Relaxed surfaces of HgCuLi3ZnSnSiS8 (P2)

Miller indices refer to the conventional cell with roughly a = 5.6 Å, b = 10.6 Å, c = 5.6 Å, beta = 89.8°. A slab's termination, or an adsorbate's site, needn't be the most stable one. Unless it was free, the lattice is the bulk crystal's, which may come from another functional.

A (001) slab (2 Cu, 2 Hg, 6 Li, 16 S, 2 Si, 2 Sn and 2 Zn atoms), relaxed in r2SCAN with the first 14 atoms held:
32
Lattice="5.6542 0 0 0 10.5555 0 0 0 28.1615" pbc="T T F"
S 1.527 1.376 11.427
Sn 0.024 2.784 12.693
Zn 2.851 5.492 12.693
Li 0.024 7.98 12.693
Cu 2.851 10.526 12.693
S 4.175 1.376 13.958
S 1.437 4.192 14.046
S 1.675 9.146 14.127
S 4.115 6.783 14.206
Li 2.859 2.791 15.469
Li 0.031 5.497 15.469
Si 2.859 7.967 15.469
Hg 0.031 10.551 15.469
S 1.602 6.783 16.732
Li 5.631 8.024 7.846
S 1.803 9.228 8.548
S 3.979 6.648 8.573
Si 2.864 7.879 9.835
Li 5.458 5.556 10.07
Hg 0.255 10.197 10.304
S 1.568 6.759 11.132
S 3.967 9.094 11.266
S 4.201 4.106 11.353
S 4.105 9.042 16.836
S 4.356 4.102 16.867
S 1.6 1.387 16.954
Zn 2.582 5.104 17.834
Cu 3.313 0.302 17.873
Sn 0.045 2.677 18.292
S 4.529 1.088 19.617
S 1.43 4.201 19.594
Li 2.739 2.376 20.185

A (011) slab (3 Cu, 3 Hg, 9 Li, 24 S, 3 Si, 3 Sn and 3 Zn atoms), relaxed in r2SCAN with the first 19 atoms held:
48
Lattice="5.6542 0 0 -0.0157 11.9269 0 0 0 28.4564" pbc="T T F"
S 1.421 11.13 11.488
Li 0.024 3.185 12.054
Li 2.843 9.227 12.096
S 4.115 1.421 12.836
S 1.527 7.271 12.773
Cu 2.851 5.438 13.239
Li 0.016 11.622 13.355
S 1.675 3.549 13.866
S 4.265 9.804 14.007
Si 2.859 1.88 14.505
Sn 0.024 7.928 14.549
S 4.175 6.093 15.014
S 1.602 0.245 15.072
Hg 0.031 4.168 15.708
Zn 2.851 10.325 15.81
S 4.042 2.3 16.242
S 1.437 8.545 16.402
Li 0.039 0.6 16.968
Li 2.859 6.642 17.01
S 1.098 9.694 7.652
Li 2.997 10.948 7.73
S 3.948 4.106 7.78
Li 5.039 6.153 8.061
Li 5.404 2.469 8.579
Cu 2.386 8.269 8.819
S 1.584 6.163 8.929
S 4.244 0.435 9.074
Si 2.804 4.451 9.486
Sn 0.017 10.49 9.655
S 1.55 2.799 10.057
S 4.154 8.63 10.081
Zn 2.84 1.02 10.947
Hg 5.639 6.617 10.998
S 3.929 4.84 11.284
S 1.527 4.701 17.657
S 4.099 10.795 17.682
Cu 2.917 2.943 18.251
Li 5.634 9.108 18.319
S 1.732 1.006 18.735
S 4.335 7.192 18.791
Si 2.853 11.198 19.427
Sn 0.063 5.311 19.555
S 4.186 3.534 20.042
S 1.54 9.636 19.982
Hg 5.411 1.35 20.194
Zn 2.56 7.612 20.161
S 3.992 11.531 21.135
S 1.459 6.033 21.31

A (110) slab (3 Cu, 3 Hg, 9 Li, 24 S, 3 Si, 3 Sn and 3 Zn atoms), relaxed in r2SCAN with the first 19 atoms held:
48
Lattice="5.5526 0 0 0.016 11.9745 0 0 0 28.7369" pbc="T T F"
Li 0.024 1.544 11.629
Li 2.808 7.61 11.587
S 4.07 3.416 12.124
S 1.3 9.405 12.402
Hg 0.032 5.344 12.8
Zn 2.816 11.138 12.904
S 1.451 0.979 13.54
S 4.247 7.36 13.589
Sn 2.808 2.885 14.117
Si 0.04 8.957 14.072
S 4.333 10.595 14.624
S 1.547 4.838 14.78
Cu 2.816 6.7 15.281
Li 0.032 0.494 15.398
S 1.385 8.474 15.669
S 4.165 2.31 16.024
Li 0.04 4.214 16.613
Li 2.824 10.28 16.571
S 4.086 6.085 17.108
S 4.192 0.621 7.214
S 1.214 6.744 7.437
Hg 5.164 2.595 8.201
Zn 2.496 8.297 8.439
S 1.437 10.297 8.484
S 4.166 4.794 8.563
Sn 2.801 0.178 9.078
Si 0.028 6.297 9.08
S 4.34 7.955 9.745
S 1.567 2.159 9.824
Cu 2.818 4.046 10.244
Li 0.019 9.91 10.336
S 1.369 5.809 10.733
S 4.138 11.645 11.09
S 1.295 0.074 17.468
Hg 0.053 8.008 17.704
Zn 2.807 1.864 17.833
S 1.476 3.65 18.577
S 4.217 10.025 18.601
Sn 2.909 5.511 19.135
Si 0.035 11.626 19.11
S 4.331 1.328 19.625
S 1.597 7.487 19.787
Cu 2.4 9.563 19.782
Li 5.467 3.317 20.288
S 1.008 10.975 20.885
Li 3.107 11.887 20.919
S 4.082 5.008 21.149
Li 5.359 6.899 21.109

A (120) slab (3 Cu, 3 Hg, 9 Li, 24 S, 3 Si, 3 Sn and 3 Zn atoms), relaxed in r2SCAN with the first 23 atoms held:
48
Lattice="5.5526 0 0 0.032 15.4693 0 0 0 25.8528" pbc="T T F"
Cu 2.8 6.22 10.87
Li 2.808 10.024 10.938
Sn 2.792 2.233 10.998
S 1.531 4.296 10.997
Zn 2.816 13.788 11.049
S 1.435 0.243 11.066
S 1.3 11.987 11.132
S 4.07 6.227 12.799
Hg 0.032 8.27 12.818
Li 0.024 4.295 12.932
S 4.247 10.433 12.915
Si 0.04 12.1 12.857
S 4.333 13.829 12.852
Li 0.016 0.383 12.981
S 4.149 2.303 12.989
S 1.385 12.157 14.525
Cu 2.816 10.353 14.729
Li 2.824 14.157 14.797
Zn 2.8 2.453 14.907
S 1.451 4.376 14.924
Sn 2.808 6.367 14.856
S 1.547 8.429 14.855
S 1.284 0.651 14.99
Sn 3.461 13.053 6.772
S 1.509 11.618 7.113
S 1.126 7.832 7.227
Zn 2.394 9.612 7.72
S 4.054 6.402 8.926
Si 5.512 7.972 8.948
S 4.05 2.142 8.954
S 4.299 9.777 8.994
Li 0.095 11.842 9.085
S 4.072 13.703 9.08
Li 5.363 0.18 9.318
Hg 5.198 4.316 9.357
S 1.307 8.02 10.646
Li 5.174 8.517 16.491
Si 0.037 0.601 16.709
Li 5.418 4.545 16.677
S 4.19 14.459 16.712
S 4.349 2.369 16.79
S 4.093 6.467 16.837
S 3.662 10.754 16.834
Hg 0.12 12.285 16.771
Cu 2.175 13.842 17.912
S 2.277 11.673 18.16
Li 3.27 0.882 18.259
S 1.069 0.269 18.534
